Relaxed structures: P63/mmc Er(10-10) on P63mc AlN(11-20)

4 cells of Er(10-10) on 3 of AlN(11-20), with [0001] along [1-100]; the film is strained by +4.5% and −2.6% in the plane and −0.8% along its normal. The learned potential PET-MAD placed the film on the substrate, for up to three pairs of terminations. DFT then relaxed up to 6 Å on each side of the interface, with the rest of the substrate held and the rest of the film rigid, and the same atoms of each slab alone.

The interface (Al72Er32N72), relaxed in r2SCAN+rVV10:
176
Lattice="0 5.3721 0 -14.9154 0 0 0 0 43.2" pbc="T T F"
N -11.808 0.896 7.04
N -6.837 0.896 7.04
N -1.865 0.896 7.04
N -14.293 4.478 7.041
N -9.321 4.478 7.041
N -4.349 4.478 7.041
Al -10.046 0.734 7.211
Al -5.074 0.734 7.211
Al -0.102 0.734 7.211
Al -12.53 4.64 7.208
Al -7.559 4.64 7.208
Al -2.587 4.64 7.208
Al -12.428 1.804 8.523
Al -7.456 1.804 8.523
Al -2.484 1.804 8.523
Al -9.943 3.568 8.522
Al -4.971 3.568 8.522
Al 0.001 3.568 8.522
N -14.324 1.79 8.561
N -9.353 1.79 8.561
N -4.381 1.79 8.561
N -11.838 3.582 8.559
N -6.867 3.582 8.559
N -1.895 3.582 8.559
N -11.853 0.905 10.116
Al -9.953 0.891 10.135
N -6.881 0.905 10.116
Al -4.981 0.891 10.135
N -1.909 0.905 10.116
Al -0.009 0.891 10.135
N -14.338 4.468 10.116
Al -12.438 4.482 10.134
N -9.366 4.468 10.116
Al -7.466 4.482 10.134
N -4.395 4.468 10.116
Al -2.494 4.482 10.134
N -14.333 1.79 11.668
Al -12.438 1.794 11.671
N -9.361 1.79 11.668
Al -7.466 1.794 11.671
N -4.39 1.79 11.668
Al -2.494 1.794 11.671
N -11.848 3.582 11.668
Al -9.952 3.579 11.67
N -6.876 3.582 11.668
Al -4.98 3.579 11.67
N -1.904 3.582 11.668
Al -0.009 3.579 11.67
N -11.849 0.895 13.217
Al -9.952 0.895 13.217
N -6.878 0.895 13.217
Al -4.98 0.895 13.217
N -1.906 0.895 13.217
Al -0.008 0.895 13.217
N -14.335 4.477 13.217
Al -12.438 4.477 13.217
N -9.364 4.477 13.217
Al -7.466 4.477 13.217
N -4.392 4.477 13.217
Al -2.494 4.477 13.217
N -14.335 1.791 14.768
Al -12.438 1.791 14.768
N -9.364 1.791 14.768
Al -7.466 1.791 14.768
N -4.392 1.791 14.768
Al -2.494 1.791 14.768
N -11.849 3.581 14.768
Al -9.952 3.581 14.768
N -6.878 3.581 14.768
Al -4.98 3.581 14.768
N -1.906 3.581 14.768
Al -0.008 3.581 14.768
N -11.849 0.895 16.319
Al -9.952 0.895 16.319
N -6.878 0.895 16.319
Al -4.98 0.895 16.319
N -1.906 0.895 16.319
Al -0.008 0.895 16.319
N -14.335 4.477 16.319
Al -12.438 4.477 16.319
N -9.364 4.477 16.319
Al -7.466 4.477 16.319
N -4.392 4.477 16.319
Al -2.494 4.477 16.319
N -14.335 1.791 17.869
Al -12.438 1.791 17.869
N -9.364 1.791 17.869
Al -7.466 1.791 17.869
N -4.392 1.791 17.869
Al -2.494 1.791 17.869
N -11.849 3.581 17.869
Al -9.952 3.581 17.869
N -6.878 3.581 17.869
Al -4.98 3.581 17.869
N -1.906 3.581 17.869
Al -0.008 3.581 17.869
N -11.851 0.905 19.419
Al -9.953 0.895 19.41
N -6.871 0.897 19.423
Al -4.975 0.888 19.428
N -1.908 0.896 19.425
Al -0.009 0.894 19.43
N -14.329 4.476 19.423
Al -12.433 4.484 19.427
N -9.365 4.477 19.424
Al -7.466 4.478 19.43
N -4.393 4.467 19.419
Al -2.495 4.477 19.41
N -9.35 1.791 20.946
N -1.892 3.582 20.947
N -14.344 1.782 21
Al -12.449 1.813 20.957
Al -7.457 1.794 20.97
N -4.389 1.77 20.999
Al -2.49 1.796 20.975
N -11.847 3.602 20.998
Al -9.948 3.577 20.975
N -6.886 3.59 21.001
Al -4.991 3.559 20.958
Al 0.001 3.578 20.97
N -11.833 0.938 22.489
Al -9.946 0.892 22.476
N -6.857 0.901 22.529
N -1.911 0.9 22.542
N -4.376 4.434 22.49
N -14.315 4.473 22.529
N -9.368 4.473 22.541
Al -2.488 4.481 22.477
Al -4.962 0.85 22.57
Al -0.01 0.882 22.585
Al -12.42 4.522 22.57
Al -7.467 4.491 22.586
N -9.353 1.781 23.989
Al -12.389 1.914 24.005
Al -7.474 1.858 24.032
Al -4.931 3.458 24.007
Al -0.014 3.517 24.034
N -1.895 3.593 23.991
Al -2.511 1.865 24.073
Al -9.969 3.509 24.072
N -4.414 1.649 24.195
N -14.29 1.729 24.157
N -6.833 3.645 24.158
N -11.871 3.721 24.192
Er -9.992 0.473 25.743
Er -2.535 4.904 25.743
Er -13.62 0.145 25.832
Er -6.153 5.238 25.828
Er -11.709 2.991 26.648
Er -4.248 2.39 26.655
Er -0.676 2.498 26.712
Er -8.132 2.885 26.707
Er -11.779 0.112 28.824
Er -8.089 0.095 28.788
Er -4.321 5.271 28.825
Er -0.634 5.29 28.791
Er -2.455 2.636 29.722
Er -13.678 2.696 29.657
Er -9.912 2.748 29.719
Er -6.221 2.689 29.656
Er -13.661 0.006 31.817
Er -9.932 0.006 31.817
Er -6.203 0.006 31.817
Er -2.475 0.006 31.817
Er -11.797 2.693 32.838
Er -8.068 2.693 32.838
Er -4.339 2.693 32.838
Er -0.61 2.693 32.838
Er -11.805 0.004 34.847
Er -8.076 0.004 34.847
Er -4.347 0.004 34.847
Er -0.618 0.004 34.847
Er -13.667 2.694 35.927
Er -9.938 2.694 35.927
Er -6.209 2.694 35.927
Er -2.481 2.694 35.927

The strained slab of P63/mmc Er(10-10) alone (Er32), relaxed in r2SCAN+rVV10:
32
Lattice="0 5.3721 0 -14.9154 0 0 0 0 24" pbc="T T F"
Er -13.663 0.013 7.016
Er -9.934 0.013 7.015
Er -6.205 0.013 7.015
Er -2.477 0.013 7.015
Er -11.799 2.699 8.081
Er -8.07 2.699 8.081
Er -4.341 2.699 8.081
Er -0.612 2.699 8.081
Er -11.798 0.013 9.957
Er -8.07 0.013 9.957
Er -4.34 0.013 9.957
Er -0.612 0.013 9.957
Er -13.663 2.699 10.972
Er -9.934 2.699 10.973
Er -6.205 2.699 10.972
Er -2.476 2.7 10.973
Er -13.66 0.014 13.107
Er -9.931 0.014 13.107
Er -6.203 0.014 13.107
Er -2.474 0.014 13.107
Er -11.796 2.701 14.129
Er -8.067 2.701 14.129
Er -4.338 2.701 14.129
Er -0.61 2.701 14.129
Er -11.804 0.012 16.138
Er -8.075 0.012 16.138
Er -4.346 0.012 16.138
Er -0.617 0.012 16.138
Er -13.666 2.701 17.218
Er -9.937 2.701 17.218
Er -6.209 2.701 17.218
Er -2.48 2.701 17.218
